Relaxed crystal structures

YSb (Pm-3m), relaxed in r2SCAN+rVV10:
{"group": "Pm-3m", "cell": {"a": 3.785}, "sites": [["Y", "1a", 0, 0, 0], ["Sb", "1b", 0.5, 0.5, 0.5]]}

ScSb (Pm-3m), relaxed in r2SCAN+rVV10:
{"group": "Pm-3m", "cell": {"a": 3.605}, "sites": [["Sc", "1a", 0, 0, 0], ["Sb", "1b", 0.5, 0.5, 0.5]]}
